Relaxed structures from a DFT study of H2O adsorbed on Ru(0001), with a full layer of H in fcc hollows

They can include metastable forms and reference structures, such as a clean host or a free molecule. Learned potentials proposed many of the starting structures, and made any amorphous part.

A slab (H18ORu64), relaxed in r2SCAN+rVV10 with the first 32 atoms held:
83
Lattice="10.788 0 0 -5.394 9.3427 0 0 0 24" pbc="T T F"
Ru 0 1.557 5
Ru 2.697 1.557 5
Ru 5.394 1.557 5
Ru 8.091 1.557 5
Ru -1.349 3.893 5
Ru 1.349 3.893 5
Ru 4.045 3.893 5
Ru 6.743 3.893 5
Ru -2.697 6.229 5
Ru 0 6.229 5
Ru 2.697 6.229 5
Ru 5.394 6.229 5
Ru -4.045 8.564 5
Ru -1.349 8.564 5
Ru 1.349 8.564 5
Ru 4.045 8.564 5
Ru 1.349 0.779 7.126
Ru 4.045 0.779 7.126
Ru 6.743 0.779 7.126
Ru 9.44 0.779 7.126
Ru 0 3.114 7.126
Ru 2.697 3.114 7.126
Ru 5.394 3.114 7.126
Ru 8.091 3.114 7.126
Ru -1.349 5.45 7.126
Ru 1.349 5.45 7.126
Ru 4.045 5.45 7.126
Ru 6.743 5.45 7.126
Ru -2.697 7.786 7.126
Ru 0 7.786 7.126
Ru 2.697 7.786 7.126
Ru 5.394 7.786 7.126
Ru 0.006 1.555 9.231
Ru 2.701 1.554 9.23
Ru 5.399 1.554 9.232
Ru 8.096 1.554 9.232
Ru -1.344 3.89 9.233
Ru 1.353 3.892 9.237
Ru 4.051 3.89 9.233
Ru 6.748 3.891 9.232
Ru -2.692 6.226 9.231
Ru 0.006 6.225 9.235
Ru 2.701 6.225 9.235
Ru 5.399 6.226 9.229
Ru -4.041 8.561 9.235
Ru -1.344 8.561 9.229
Ru 1.354 8.562 9.232
Ru 4.051 8.561 9.229
Ru 1.357 0.776 11.337
Ru 4.051 0.775 11.335
Ru 6.75 0.776 11.336
Ru 9.448 0.775 11.335
Ru 0.008 3.11 11.339
Ru 2.704 3.108 11.336
Ru 5.402 3.11 11.336
Ru 8.098 3.11 11.337
Ru -1.339 5.445 11.339
Ru 1.355 5.443 11.34
Ru 4.053 5.444 11.338
Ru 6.75 5.446 11.335
Ru -2.689 7.781 11.337
Ru 0.005 7.782 11.336
Ru 2.706 7.783 11.339
Ru 5.402 7.781 11.336
H -1.339 2.328 12.372
H 1.358 2.337 12.376
H 4.057 2.327 12.372
H 6.752 2.329 12.374
H -0.016 4.649 12.372
H 2.74 4.644 12.362
H -2.688 4.666 12.372
H 5.403 4.667 12.373
H -4.035 7.003 12.372
H -1.331 6.999 12.378
H 1.357 7.045 12.358
H 4.046 6.997 12.377
H -5.382 9.337 12.371
H -2.687 9.337 12.372
H 0.008 9.337 12.371
H 2.708 9.334 12.373
H 2.325 6.168 14.366
O 1.673 5.528 14.67
H 0.948 6.066 15.003

A slab (H18ORu64), relaxed in r2SCAN+rVV10 with the first 32 atoms held:
83
Lattice="10.788 0 0 -5.394 9.3427 0 0 0 24" pbc="T T F"
Ru 0 1.557 5
Ru 2.697 1.557 5
Ru 5.394 1.557 5
Ru 8.091 1.557 5
Ru -1.349 3.893 5
Ru 1.349 3.893 5
Ru 4.045 3.893 5
Ru 6.743 3.893 5
Ru -2.697 6.229 5
Ru 0 6.229 5
Ru 2.697 6.229 5
Ru 5.394 6.229 5
Ru -4.045 8.564 5
Ru -1.349 8.564 5
Ru 1.349 8.564 5
Ru 4.045 8.564 5
Ru 1.349 0.779 7.126
Ru 4.045 0.779 7.126
Ru 6.743 0.779 7.126
Ru 9.44 0.779 7.126
Ru 0 3.114 7.126
Ru 2.697 3.114 7.126
Ru 5.394 3.114 7.126
Ru 8.091 3.114 7.126
Ru -1.349 5.45 7.126
Ru 1.349 5.45 7.126
Ru 4.045 5.45 7.126
Ru 6.743 5.45 7.126
Ru -2.697 7.786 7.126
Ru 0 7.786 7.126
Ru 2.697 7.786 7.126
Ru 5.394 7.786 7.126
Ru 0.005 1.555 9.23
Ru 2.702 1.554 9.233
Ru 5.399 1.554 9.235
Ru 8.096 1.554 9.233
Ru -1.343 3.89 9.234
Ru 1.353 3.89 9.231
Ru 4.05 3.891 9.233
Ru 6.748 3.89 9.23
Ru -2.691 6.225 9.231
Ru 0.005 6.226 9.232
Ru 2.702 6.226 9.232
Ru 5.399 6.226 9.232
Ru -4.041 8.561 9.232
Ru -1.343 8.562 9.233
Ru 1.354 8.561 9.233
Ru 4.051 8.562 9.232
Ru 1.356 0.774 11.34
Ru 4.056 0.774 11.336
Ru 6.749 0.774 11.338
Ru 9.447 0.774 11.336
Ru 0.007 3.111 11.335
Ru 2.706 3.111 11.338
Ru 5.403 3.11 11.336
Ru 8.097 3.11 11.337
Ru -1.341 5.447 11.337
Ru 1.357 5.445 11.336
Ru 4.053 5.446 11.337
Ru 6.75 5.445 11.336
Ru -2.688 7.779 11.336
Ru 0.007 7.783 11.338
Ru 2.705 7.781 11.337
Ru 5.401 7.781 11.336
H -1.339 2.331 12.372
H 1.361 2.324 12.375
H 4.06 2.349 12.364
H 6.751 2.328 12.374
H -2.687 4.666 12.373
H 0.009 4.665 12.373
H 2.708 4.664 12.374
H 5.405 4.667 12.372
H -4.035 6.999 12.372
H -1.339 7.005 12.375
H 1.359 7 12.372
H 4.056 7.002 12.373
H -5.379 9.339 12.374
H -2.704 9.325 12.364
H 0.018 9.332 12.376
H 2.709 9.337 12.372
H 2.553 1.499 14.219
O 3.319 1.363 14.787
H 2.959 0.986 15.595

A slab (H18ORu64), relaxed in r2SCAN+rVV10 with the first 32 atoms held:
83
Lattice="10.788 0 0 -5.394 9.3427 0 0 0 24" pbc="T T F"
Ru 0 1.557 5
Ru 2.697 1.557 5
Ru 5.394 1.557 5
Ru 8.091 1.557 5
Ru -1.349 3.893 5
Ru 1.349 3.893 5
Ru 4.045 3.893 5
Ru 6.743 3.893 5
Ru -2.697 6.229 5
Ru 0 6.229 5
Ru 2.697 6.229 5
Ru 5.394 6.229 5
Ru -4.045 8.564 5
Ru -1.349 8.564 5
Ru 1.349 8.564 5
Ru 4.045 8.564 5
Ru 1.349 0.779 7.126
Ru 4.045 0.779 7.126
Ru 6.743 0.779 7.126
Ru 9.44 0.779 7.126
Ru 0 3.114 7.126
Ru 2.697 3.114 7.126
Ru 5.394 3.114 7.126
Ru 8.091 3.114 7.126
Ru -1.349 5.45 7.126
Ru 1.349 5.45 7.126
Ru 4.045 5.45 7.126
Ru 6.743 5.45 7.126
Ru -2.697 7.786 7.126
Ru 0 7.786 7.126
Ru 2.697 7.786 7.126
Ru 5.394 7.786 7.126
Ru 0.006 1.554 9.236
Ru 2.701 1.554 9.237
Ru 5.399 1.555 9.229
Ru 8.096 1.555 9.23
Ru -1.344 3.889 9.229
Ru 1.354 3.891 9.232
Ru 4.051 3.889 9.229
Ru 6.748 3.89 9.236
Ru -2.693 6.226 9.23
Ru 0.005 6.225 9.232
Ru 2.702 6.226 9.232
Ru 5.4 6.226 9.23
Ru -4.04 8.563 9.238
Ru -1.343 8.562 9.233
Ru 1.354 8.562 9.232
Ru 4.05 8.561 9.233
Ru 1.356 0.771 11.343
Ru 4.053 0.773 11.339
Ru 6.75 0.775 11.335
Ru 9.448 0.773 11.339
Ru 0.005 3.111 11.338
Ru 2.707 3.112 11.338
Ru 5.401 3.11 11.336
Ru 8.1 3.11 11.336
Ru -1.342 5.446 11.334
Ru 1.356 5.448 11.336
Ru 4.054 5.446 11.335
Ru 6.75 5.448 11.337
Ru -2.689 7.781 11.337
Ru 0.008 7.781 11.336
Ru 2.704 7.781 11.337
Ru 5.402 7.78 11.338
H -1.328 2.326 12.379
H 4.045 2.325 12.378
H 6.753 2.332 12.372
H 1.359 2.38 12.357
H -2.688 4.666 12.372
H 0.008 4.665 12.371
H 2.71 4.665 12.373
H 5.406 4.666 12.372
H -4.036 7.01 12.376
H -1.337 6.998 12.371
H 1.358 7.001 12.374
H 4.055 6.998 12.372
H -2.65 9.316 12.366
H 0.01 9.338 12.373
H 2.707 9.339 12.372
H 5.368 9.315 12.367
O 1.392 0.835 14.611
H 2.171 1.401 14.587
H 0.653 1.451 14.633

A slab (H18ORu64), relaxed in rev-vdW-DF2 with the first 32 atoms held:
83
Lattice="10.8452 0 0 -5.4226 9.3922 0 0 0 24.1272" pbc="T T F"
Ru 0 1.565 5.027
Ru 2.711 1.565 5.027
Ru 5.423 1.565 5.027
Ru 8.134 1.565 5.027
Ru -1.356 3.914 5.027
Ru 1.356 3.914 5.027
Ru 4.066 3.914 5.027
Ru 6.779 3.914 5.027
Ru -2.711 6.262 5.027
Ru 0 6.262 5.027
Ru 2.711 6.262 5.027
Ru 5.423 6.262 5.027
Ru -4.066 8.609 5.027
Ru -1.356 8.609 5.027
Ru 1.356 8.609 5.027
Ru 4.066 8.609 5.027
Ru 1.356 0.783 7.164
Ru 4.066 0.783 7.164
Ru 6.779 0.783 7.164
Ru 9.49 0.783 7.164
Ru 0 3.131 7.164
Ru 2.711 3.131 7.164
Ru 5.423 3.131 7.164
Ru 8.134 3.131 7.164
Ru -1.356 5.479 7.164
Ru 1.356 5.479 7.164
Ru 4.066 5.479 7.164
Ru 6.779 5.479 7.164
Ru -2.711 7.827 7.164
Ru 0 7.827 7.164
Ru 2.711 7.827 7.164
Ru 5.423 7.827 7.164
Ru 0.006 1.562 9.283
Ru 2.716 1.562 9.283
Ru 5.428 1.563 9.279
Ru 8.139 1.563 9.279
Ru -1.351 3.91 9.278
Ru 1.361 3.911 9.281
Ru 4.073 3.91 9.278
Ru 6.783 3.91 9.283
Ru -2.707 6.259 9.279
Ru 0.005 6.258 9.28
Ru 2.717 6.259 9.28
Ru 5.428 6.258 9.279
Ru -4.062 8.608 9.284
Ru -1.35 8.607 9.281
Ru 1.361 8.607 9.28
Ru 4.072 8.607 9.281
Ru 1.363 0.777 11.399
Ru 4.073 0.777 11.397
Ru 6.785 0.779 11.394
Ru 9.497 0.778 11.397
Ru 0.006 3.128 11.396
Ru 2.719 3.128 11.396
Ru 5.429 3.127 11.395
Ru 8.141 3.127 11.395
Ru -1.35 5.475 11.394
Ru 1.363 5.476 11.395
Ru 4.074 5.475 11.394
Ru 6.785 5.477 11.396
Ru -2.705 7.823 11.395
Ru 0.007 7.823 11.395
Ru 2.718 7.822 11.395
Ru 5.43 7.823 11.396
H -1.34 2.34 12.444
H 4.069 2.34 12.443
H 6.788 2.344 12.44
H 1.365 2.376 12.43
H -2.703 4.691 12.44
H 0.008 4.69 12.439
H 2.722 4.69 12.44
H 5.433 4.691 12.439
H -4.058 7.045 12.442
H -1.346 7.037 12.439
H 1.365 7.038 12.441
H 4.076 7.037 12.439
H -2.679 9.373 12.436
H 0.009 9.388 12.44
H 2.721 9.388 12.44
H 5.408 9.372 12.436
O 1.376 0.829 14.828
H 0.61 1.426 14.859
H 2.145 1.424 14.858

A slab (H18ORu64), relaxed in vdW-DF2 with the first 32 atoms held:
83
Lattice="11.1785 0 0 -5.5893 9.6809 0 0 0 24.8688" pbc="T T F"
Ru 0 1.613 5.181
Ru 2.795 1.613 5.181
Ru 5.589 1.613 5.181
Ru 8.384 1.613 5.181
Ru -1.398 4.034 5.181
Ru 1.398 4.034 5.181
Ru 4.191 4.034 5.181
Ru 6.987 4.034 5.181
Ru -2.795 6.455 5.181
Ru 0 6.455 5.181
Ru 2.795 6.455 5.181
Ru 5.589 6.455 5.181
Ru -4.191 8.874 5.181
Ru -1.398 8.874 5.181
Ru 1.398 8.874 5.181
Ru 4.191 8.874 5.181
Ru 1.398 0.807 7.384
Ru 4.191 0.807 7.384
Ru 6.987 0.807 7.384
Ru 9.782 0.807 7.384
Ru 0 3.227 7.384
Ru 2.795 3.227 7.384
Ru 5.589 3.227 7.384
Ru 8.384 3.227 7.384
Ru -1.398 5.647 7.384
Ru 1.398 5.647 7.384
Ru 4.191 5.647 7.384
Ru 6.987 5.647 7.384
Ru -2.795 8.068 7.384
Ru 0 8.068 7.384
Ru 2.795 8.068 7.384
Ru 5.589 8.068 7.384
Ru 0.006 1.61 9.568
Ru 2.799 1.61 9.569
Ru 5.595 1.611 9.564
Ru 8.389 1.611 9.564
Ru -1.392 4.03 9.564
Ru 1.403 4.031 9.566
Ru 4.198 4.03 9.563
Ru 6.992 4.03 9.568
Ru -2.79 6.451 9.565
Ru 0.005 6.451 9.566
Ru 2.8 6.451 9.566
Ru 5.595 6.451 9.564
Ru -4.186 8.872 9.569
Ru -1.392 8.871 9.567
Ru 1.403 8.872 9.566
Ru 4.197 8.871 9.566
Ru 1.405 0.802 11.747
Ru 4.197 0.802 11.748
Ru 6.993 0.804 11.745
Ru 9.788 0.803 11.748
Ru 0.006 3.224 11.747
Ru 2.802 3.224 11.747
Ru 5.595 3.223 11.746
Ru 8.391 3.223 11.746
Ru -1.392 5.644 11.745
Ru 1.404 5.645 11.746
Ru 4.199 5.644 11.745
Ru 6.993 5.646 11.747
Ru -2.789 8.064 11.747
Ru 0.007 8.063 11.746
Ru 2.8 8.063 11.746
Ru 5.596 8.062 11.746
H -1.384 2.412 12.774
H 1.405 2.446 12.76
H 4.192 2.414 12.772
H 6.993 2.418 12.768
H -2.79 4.837 12.767
H 0.005 4.836 12.768
H 2.802 4.837 12.768
H 5.596 4.837 12.768
H -4.186 7.262 12.771
H -1.39 7.255 12.768
H 1.403 7.257 12.769
H 4.197 7.255 12.768
H -2.768 9.667 12.764
H 0.007 9.678 12.768
H 2.802 9.679 12.769
H 5.57 9.664 12.759
O 1.236 0.782 15.282
H 0.392 1.259 15.253
H 1.888 1.456 15.531
